Relaxed structures: Fm-3m Cu(100) on P63mc MgTe(11-20)

9 cells of Cu(100) on 1 of MgTe(11-20), with [01-1] along [0001]; the film is strained by +4.2% and −1.8% in the plane and −1.7% along its normal. The learned potential PET-MAD placed the film on the substrate, for up to three pairs of terminations. DFT then relaxed up to 6 Å on each side of the interface, with the rest of the substrate held and the rest of the film rigid, and the same atoms of each slab alone.

The interface (Cu63Mg16Te16), relaxed in r2SCAN+rVV10:
95
Lattice="7.4361 0 0 0 7.8884 0 0 0 43.2" pbc="T T F"
Te 4.574 1.471 7.319
Te 0.86 6.427 7.322
Mg 7.114 0.871 8.04
Mg 3.399 7.025 8.041
Mg 3.771 2.609 9.704
Mg 0.056 5.284 9.702
Te 0.951 2.617 9.775
Te 4.671 5.275 9.772
Mg 0.02 1.315 12.051
Te 4.665 1.315 12.051
Te 0.947 6.574 12.051
Mg 3.738 6.574 12.051
Te 0.947 2.63 14.329
Mg 3.738 2.63 14.329
Mg 0.02 5.259 14.329
Te 4.665 5.259 14.329
Mg 0.02 1.315 16.606
Te 4.665 1.315 16.606
Te 0.947 6.574 16.606
Mg 3.738 6.574 16.606
Te 0.936 2.622 18.877
Mg 3.726 2.644 18.865
Mg 0.006 5.231 18.851
Te 4.663 5.266 18.881
Mg 7.37 1.251 21.075
Te 1.005 6.582 21.064
Te 4.604 1.363 21.165
Mg 3.775 6.611 21.16
Te 0.727 2.529 23.439
Te 4.911 5.309 23.38
Mg 3.633 2.564 23.49
Mg 0.413 5.441 23.496
Cu 1.913 1.301 25.499
Cu 6.812 1.341 25.5
Cu 1.829 4.049 25.544
Cu 4.25 6.71 25.502
Cu 4.364 1.361 25.649
Cu 4.314 3.966 25.592
Cu 6.791 3.963 25.578
Cu 1.763 6.605 25.564
Cu 6.75 6.624 25.581
Cu 3.056 0.028 27.28
Cu 5.57 0.04 27.294
Cu 0.587 0.072 27.28
Cu 0.611 2.649 27.301
Cu 3.064 2.699 27.287
Cu 5.581 2.68 27.317
Cu 0.572 5.292 27.298
Cu 3.063 5.316 27.291
Cu 5.534 5.309 27.311
Cu 1.849 1.352 29.033
Cu 4.31 1.355 29.029
Cu 1.834 3.995 29.047
Cu 4.305 3.989 29.048
Cu 1.823 6.624 29.039
Cu 4.303 6.633 29.031
Cu 6.792 6.627 29.045
Cu 6.785 1.352 29.056
Cu 6.79 3.988 29.052
Cu 0.592 0.046 30.8
Cu 3.071 0.046 30.8
Cu 5.549 0.046 30.8
Cu 0.592 2.676 30.8
Cu 3.071 2.676 30.8
Cu 5.549 2.676 30.8
Cu 0.592 5.305 30.8
Cu 3.071 5.305 30.8
Cu 5.549 5.305 30.8
Cu 1.832 1.361 32.521
Cu 4.31 1.361 32.521
Cu 6.789 1.361 32.521
Cu 1.832 3.991 32.521
Cu 4.31 3.991 32.521
Cu 6.789 3.991 32.521
Cu 1.832 6.62 32.521
Cu 4.31 6.62 32.521
Cu 6.789 6.62 32.521
Cu 0.591 0.044 34.272
Cu 3.07 0.044 34.272
Cu 5.549 0.044 34.272
Cu 0.591 2.674 34.272
Cu 3.07 2.674 34.272
Cu 5.549 2.674 34.272
Cu 0.591 5.303 34.272
Cu 3.07 5.303 34.272
Cu 5.549 5.303 34.272
Cu 1.832 1.359 35.959
Cu 4.311 1.359 35.959
Cu 6.789 1.359 35.959
Cu 1.832 3.989 35.959
Cu 4.311 3.989 35.959
Cu 6.789 3.989 35.959
Cu 1.832 6.618 35.959
Cu 4.311 6.618 35.959
Cu 6.789 6.618 35.959

The strained slab of Fm-3m Cu(100) alone (Cu63), relaxed in r2SCAN+rVV10:
63
Lattice="7.4361 0 0 0 7.8884 0 0 0 24" pbc="T T F"
Cu 1.832 1.359 6.771
Cu 4.311 1.359 6.771
Cu 6.79 1.359 6.771
Cu 1.832 3.988 6.771
Cu 4.311 3.988 6.771
Cu 6.79 3.988 6.771
Cu 1.832 6.617 6.771
Cu 4.311 6.617 6.771
Cu 6.79 6.617 6.771
Cu 0.593 0.044 8.47
Cu 3.072 0.044 8.47
Cu 5.55 0.044 8.47
Cu 0.593 2.673 8.47
Cu 3.072 2.673 8.47
Cu 5.55 2.673 8.47
Cu 0.593 5.303 8.47
Cu 3.072 5.303 8.47
Cu 5.55 5.303 8.47
Cu 1.832 1.359 10.227
Cu 4.311 1.359 10.227
Cu 6.79 1.359 10.227
Cu 1.832 3.988 10.227
Cu 4.311 3.988 10.227
Cu 6.79 3.988 10.227
Cu 1.832 6.618 10.227
Cu 4.311 6.618 10.227
Cu 6.79 6.618 10.227
Cu 0.593 0.044 11.998
Cu 3.072 0.044 11.998
Cu 5.55 0.044 11.998
Cu 0.593 2.674 11.998
Cu 3.072 2.674 11.998
Cu 5.55 2.674 11.998
Cu 0.593 5.303 11.998
Cu 3.072 5.303 11.998
Cu 5.55 5.303 11.998
Cu 1.833 1.359 13.719
Cu 4.311 1.359 13.719
Cu 6.79 1.359 13.719
Cu 1.833 3.989 13.719
Cu 4.311 3.989 13.719
Cu 6.79 3.989 13.719
Cu 1.833 6.618 13.719
Cu 4.311 6.618 13.719
Cu 6.79 6.618 13.719
Cu 0.592 0.042 15.47
Cu 3.071 0.042 15.47
Cu 5.55 0.042 15.47
Cu 0.592 2.671 15.47
Cu 3.071 2.671 15.47
Cu 5.55 2.671 15.47
Cu 0.592 5.301 15.47
Cu 3.071 5.301 15.47
Cu 5.55 5.301 15.47
Cu 1.833 1.357 17.157
Cu 4.312 1.357 17.157
Cu 6.79 1.357 17.157
Cu 1.833 3.986 17.157
Cu 4.312 3.986 17.157
Cu 6.79 3.986 17.157
Cu 1.833 6.616 17.157
Cu 4.312 6.616 17.157
Cu 6.79 6.616 17.157
